Relaxed structures from a DFT study of Al at the Σ9 (114)[1-10] symmetric tilt grain boundary in fcc Cu

They can include metastable forms and reference structures, such as a clean host or a free molecule. Learned potentials proposed many of the starting structures, and made any amorphous part.

A slab (Cu216), relaxed in r2SCAN with the first 32 atoms held:
216
Lattice="10.1135 0 0 5.0567 10.727 0 0 0 35.8" pbc="T T F"
Cu 0.633 1.252 16.306
Cu 3.161 1.252 16.306
Cu 5.69 1.252 16.306
Cu 8.218 1.252 16.306
Cu 4.426 5.955 16.878
Cu 6.954 5.955 16.878
Cu 9.482 5.955 16.878
Cu 12.01 5.955 16.878
Cu 6.954 10.02 17.302
Cu 9.482 10.02 17.302
Cu 12.01 10.02 17.302
Cu 14.539 10.02 17.302
Cu 1.897 2.639 17.849
Cu 4.426 2.639 17.849
Cu 6.954 2.639 17.849
Cu 9.482 2.639 17.849
Cu 5.69 8.003 17.95
Cu 8.218 8.003 17.95
Cu 10.746 8.003 17.95
Cu 13.274 8.003 17.95
Cu 3.161 4.656 18.496
Cu 5.69 4.656 18.496
Cu 8.218 4.656 18.496
Cu 10.746 4.656 18.496
Cu 0.633 0.592 18.92
Cu 3.161 0.592 18.92
Cu 5.69 0.592 18.92
Cu 8.218 0.592 18.92
Cu 4.426 6.616 19.492
Cu 6.954 6.616 19.492
Cu 9.482 6.616 19.492
Cu 12.01 6.616 19.492
Cu 5.681 8.278 6.5
Cu 8.21 8.278 6.5
Cu 10.738 8.278 6.5
Cu 13.266 8.278 6.5
Cu 4.417 6.105 6.949
Cu 6.946 6.106 6.949
Cu 9.474 6.105 6.949
Cu 12.002 6.105 6.949
Cu 6.946 10.294 7.475
Cu 9.474 10.294 7.475
Cu 12.002 10.294 7.475
Cu 14.531 10.294 7.475
Cu 3.152 4.061 7.904
Cu 5.681 4.061 7.904
Cu 8.209 4.061 7.904
Cu 10.737 4.061 7.904
Cu 4.417 8.01 8.54
Cu 6.945 8.01 8.54
Cu 9.474 8.01 8.54
Cu 12.002 8.01 8.54
Cu 3.152 1.515 8.58
Cu 5.681 1.515 8.58
Cu 8.209 1.515 8.58
Cu 10.737 1.515 8.58
Cu 4.416 5.664 9.337
Cu 6.944 5.664 9.336
Cu 9.472 5.664 9.336
Cu 12.001 5.664 9.336
Cu 5.683 9.898 9.589
Cu 8.211 9.898 9.589
Cu 10.74 9.898 9.589
Cu 13.268 9.898 9.589
Cu 1.889 3.264 9.945
Cu 4.417 3.264 9.945
Cu 6.945 3.264 9.945
Cu 9.474 3.264 9.945
Cu 5.682 7.437 10.585
Cu 8.21 7.437 10.585
Cu 10.739 7.437 10.585
Cu 13.267 7.437 10.585
Cu 1.893 0.964 10.774
Cu 4.421 0.964 10.775
Cu 6.95 0.964 10.775
Cu 9.478 0.964 10.774
Cu 3.154 5.005 11.398
Cu 5.683 5.005 11.398
Cu 8.211 5.005 11.398
Cu 10.739 5.005 11.398
Cu 4.422 9.294 11.66
Cu 6.95 9.294 11.661
Cu 9.479 9.294 11.66
Cu 12.007 9.294 11.66
Cu 3.16 2.7 12.143
Cu 5.688 2.7 12.143
Cu 8.217 2.7 12.143
Cu 10.745 2.7 12.143
Cu 4.423 6.779 12.631
Cu 6.951 6.779 12.631
Cu 9.479 6.779 12.631
Cu 12.008 6.779 12.631
Cu 0.633 0.368 12.875
Cu 3.162 0.368 12.876
Cu 5.69 0.368 12.876
Cu 8.219 0.368 12.876
Cu 4.425 4.416 13.567
Cu 6.954 4.416 13.567
Cu 9.482 4.416 13.567
Cu 12.01 4.416 13.567
Cu 5.69 8.623 13.688
Cu 8.219 8.623 13.688
Cu 10.747 8.623 13.688
Cu 13.275 8.623 13.688
Cu 1.899 2.12 14.314
Cu 4.428 2.12 14.314
Cu 6.956 2.12 14.314
Cu 9.484 2.12 14.314
Cu 3.162 6.211 14.731
Cu 5.69 6.211 14.731
Cu 8.219 6.211 14.731
Cu 10.747 6.211 14.731
Cu 6.956 10.402 14.882
Cu 9.484 10.402 14.882
Cu 12.013 10.402 14.882
Cu 14.541 10.402 14.882
Cu 4.425 8.119 15.766
Cu 6.954 8.119 15.766
Cu 9.482 8.119 15.766
Cu 12.011 8.119 15.766
Cu 3.16 3.863 15.871
Cu 5.689 3.863 15.871
Cu 8.217 3.863 15.871
Cu 10.745 3.863 15.871
Cu 4.425 9.227 19.927
Cu 6.953 9.227 19.928
Cu 9.481 9.227 19.928
Cu 12.01 9.227 19.928
Cu 3.162 2.755 20.033
Cu 5.69 2.755 20.033
Cu 8.218 2.755 20.033
Cu 10.747 2.755 20.033
Cu 3.164 5.039 20.916
Cu 5.692 5.039 20.916
Cu 8.22 5.039 20.916
Cu 10.749 5.039 20.916
Cu 1.898 0.848 21.067
Cu 4.426 0.848 21.067
Cu 6.954 0.848 21.068
Cu 9.483 0.848 21.067
Cu 5.692 7.484 21.485
Cu 8.22 7.484 21.485
Cu 10.748 7.484 21.485
Cu 13.277 7.484 21.484
Cu 1.898 3.26 22.111
Cu 4.426 3.26 22.111
Cu 6.955 3.26 22.111
Cu 9.483 3.26 22.111
Cu 5.69 9.78 22.232
Cu 8.218 9.78 22.232
Cu 10.746 9.78 22.232
Cu 13.275 9.78 22.232
Cu 4.426 5.732 22.923
Cu 6.955 5.732 22.923
Cu 9.483 5.732 22.923
Cu 12.011 5.732 22.923
Cu 3.159 1.416 23.168
Cu 5.687 1.416 23.168
Cu 8.215 1.416 23.168
Cu 10.744 1.416 23.168
Cu 4.424 8.064 23.655
Cu 6.953 8.064 23.655
Cu 9.481 8.064 23.656
Cu 12.009 8.064 23.656
Cu 3.158 3.931 24.138
Cu 5.686 3.931 24.138
Cu 8.215 3.931 24.138
Cu 10.743 3.931 24.138
Cu 6.947 10.369 24.4
Cu 9.475 10.369 24.4
Cu 12.004 10.369 24.401
Cu 14.532 10.369 24.4
Cu 3.157 6.328 25.024
Cu 5.686 6.328 25.024
Cu 8.214 6.328 25.024
Cu 10.743 6.328 25.024
Cu 1.89 2.074 25.214
Cu 4.418 2.074 25.214
Cu 6.946 2.074 25.214
Cu 9.475 2.074 25.214
Cu 5.681 8.628 25.853
Cu 8.21 8.628 25.853
Cu 10.738 8.628 25.853
Cu 13.266 8.628 25.853
Cu 4.419 4.534 26.21
Cu 6.947 4.534 26.21
Cu 9.476 4.534 26.21
Cu 12.004 4.535 26.21
Cu 0.623 0.301 26.462
Cu 3.152 0.301 26.462
Cu 5.68 0.301 26.462
Cu 8.208 0.301 26.462
Cu 4.416 6.879 27.219
Cu 6.945 6.879 27.219
Cu 9.474 6.879 27.218
Cu 12.002 6.879 27.218
Cu 3.153 2.646 27.259
Cu 5.681 2.646 27.259
Cu 8.21 2.646 27.259
Cu 10.738 2.646 27.259
Cu 6.945 9.424 27.895
Cu 9.473 9.424 27.895
Cu 12.002 9.424 27.895
Cu 14.53 9.424 27.895
Cu 3.153 4.931 28.324
Cu 5.681 4.931 28.324
Cu 8.21 4.931 28.324
Cu 10.738 4.931 28.324
Cu 0.626 0.742 28.849
Cu 3.154 0.742 28.849
Cu 5.682 0.742 28.849
Cu 8.211 0.742 28.849
Cu 1.889 2.915 29.299
Cu 4.418 2.915 29.299
Cu 6.946 2.915 29.299
Cu 9.474 2.915 29.299
